Relaxed structures from a DFT study of the aqueous cleavage of the Si-N bond of Si(NH2)(OH)2-NH2 (a cluster model of silicon nitride) by water; 3 further explicit waters

They can include metastable forms and fragments. Learned potentials proposed many of the starting structures.

The reactants' complex (14 H, 2 N, 6 O and 1 Si atoms, singlet), relaxed in B3LYP-D4 in a continuum of water:
23
pbc="F F F"
N -0.175 0.273 -1.252
Si 0.392 0.839 0.281
O -0.326 2.179 0.893
O 1.953 1.307 0.11
N 0.078 -0.483 1.35
O -3.001 1.912 1.29
O 3.594 -0.622 -0.872
O 1.448 -1.934 -1.951
O -2.726 -0.805 1.474
H -0.029 0.898 -2.047
H -1.136 -0.071 -1.284
H -1.308 2.14 1.034
H 2.595 0.627 -0.222
H 0.458 -1.391 1.078
H 0.287 -0.328 2.338
H -3.511 2.156 0.503
H -3.032 0.922 1.324
H 2.903 -1.194 -1.294
H 3.986 -1.17 -0.175
H 1.473 -2.006 -2.917
H 0.823 -1.18 -1.761
H -3.012 -1.302 0.692
H -1.732 -0.767 1.408

The products' complex (14 H, 2 N, 6 O and 1 Si atoms, singlet), relaxed in B3LYP-D4 in a continuum of water:
23
pbc="F F F"
N 1.116 -1.341 -1.102
Si 0.223 -0.882 0.31
O 0.396 -1.974 1.502
O -1.362 -0.783 -0.098
N -0.879 -1.539 3.821
O 0.424 2.489 -1.082
O 0.807 0.558 0.849
O 1.331 0.773 -2.939
O -2.146 1.539 -1.274
H 2.108 -1.536 -0.95
H 0.723 -2.12 -1.633
H -1.283 2.019 -1.265
H -1.678 0.033 -0.566
H -0.236 -1.372 4.598
H -1.475 -2.324 4.096
H 0.729 1.328 0.238
H -0.088 -1.809 2.387
H 1.268 -0.005 -2.314
H 0.847 2.003 -1.839
H 0.767 3.395 -1.101
H 2.266 0.822 -3.189
H -2.37 1.443 -2.212
H -1.487 -0.717 3.763

An intermediate (14 H, 2 N, 6 O and 1 Si atoms, singlet), relaxed in B3LYP-D4 in a continuum of water:
23
pbc="F F F"
N -1.088 0.353 -1.935
Si -0.928 0.751 0.024
O -1.09 -0.925 0.191
O -2.333 1.645 -0.2
N 0.64 1.435 -0.313
O 2.494 -0.712 0.081
O -0.819 0.947 1.755
O 0.715 -2.618 -1.03
O 1.379 -0.535 2.71
H -0.329 -0.241 -2.282
H -1.096 1.198 -2.513
H -1.094 -1.215 1.115
H -2.7 2.009 0.619
H 1.04 2.044 0.4
H 1.852 -0.675 1.861
H 2.018 -1.476 -0.31
H 0.849 1.814 -1.235
H -1.961 -0.144 -2.134
H 1.893 0.052 -0.117
H -0.715 1.856 2.068
H 0.67 -3.484 -0.599
H 0.004 -2.082 -0.604
H 0.598 0.003 2.447

An intermediate (14 H, 2 N, 6 O and 1 Si atoms, singlet), relaxed in B3LYP-D4 in a continuum of water:
23
pbc="F F F"
N 1.258 -0.099 1.081
Si 0.843 -0.623 -0.536
O -0.152 0.331 -1.482
O 1.704 -1.827 -1.344
N 2.309 0.587 -1.216
O -2.338 -0.274 1.469
O -0.402 -1.679 0.101
O -2.939 0.145 -1.186
O -0.579 1.903 1.794
H 1.006 -0.743 1.829
H 2.188 0.271 1.264
H -3.335 1.014 -1.35
H 1.342 -2.715 -1.209
H 2.328 0.586 -2.24
H 2.175 1.561 -0.929
H -2.883 0.069 -0.201
H -1.848 0.549 1.694
H -0.93 -2.135 -0.57
H -1.636 -0.852 1.078
H 3.244 0.306 -0.906
H -1.121 0.2 -1.388
H 0.136 1.25 1.547
H -0.37 2.173 2.701

An intermediate (14 H, 2 N, 6 O and 1 Si atoms, singlet), relaxed in B3LYP-D4 in a continuum of water:
23
pbc="F F F"
N -0.978 -0.155 1.725
Si 0.424 0.094 0.755
O 0.393 0.35 -0.821
O 1.913 -0.17 1.485
N 0.439 2.017 1.238
O -1.614 -0.408 -2.245
O 0.488 -1.909 0.467
O 1.772 2.303 -1.879
O -1.491 -2.8 -1.032
H -1.506 -1.021 1.684
H -1.572 0.621 2.007
H 1.259 1.533 -1.472
H 2.297 0.558 1.991
H -0.407 2.482 0.893
H 0.497 2.218 2.243
H -0.809 -0.081 -1.704
H -1.32 -0.425 -3.168
H -0.277 -2.292 -0.065
H 0.571 -2.449 1.269
H 1.225 2.5 0.79
H 2.646 1.94 -2.08
H -1.642 -1.96 -1.549
H -2.309 -2.945 -0.531

An intermediate (14 H, 2 N, 6 O and 1 Si atoms, singlet), relaxed in B3LYP-D4 in a continuum of water:
23
pbc="F F F"
N 1.653 0.566 1.462
Si 1.174 -0.004 -0.076
O 0.141 0.833 -1.049
O 1.779 -1.424 -0.725
N 2.667 0.917 -0.93
O -2.106 0.536 1.732
O -0.214 -0.993 0.781
O -2.443 0.538 -0.8
O -1.912 -1.957 -0.957
H 1.217 0.27 2.33
H 2.431 1.199 1.618
H -3.042 1.071 -1.339
H 1.377 -2.248 -0.418
H 2.658 0.761 -1.942
H 2.632 1.932 -0.794
H -2.359 0.661 0.745
H -1.802 1.402 2.04
H -0.812 -1.501 0.14
H -0.867 -0.406 1.289
H 3.581 0.6 -0.592
H -0.867 0.737 -0.965
H -2.616 -2.494 -0.562
H -2.272 -0.997 -0.989
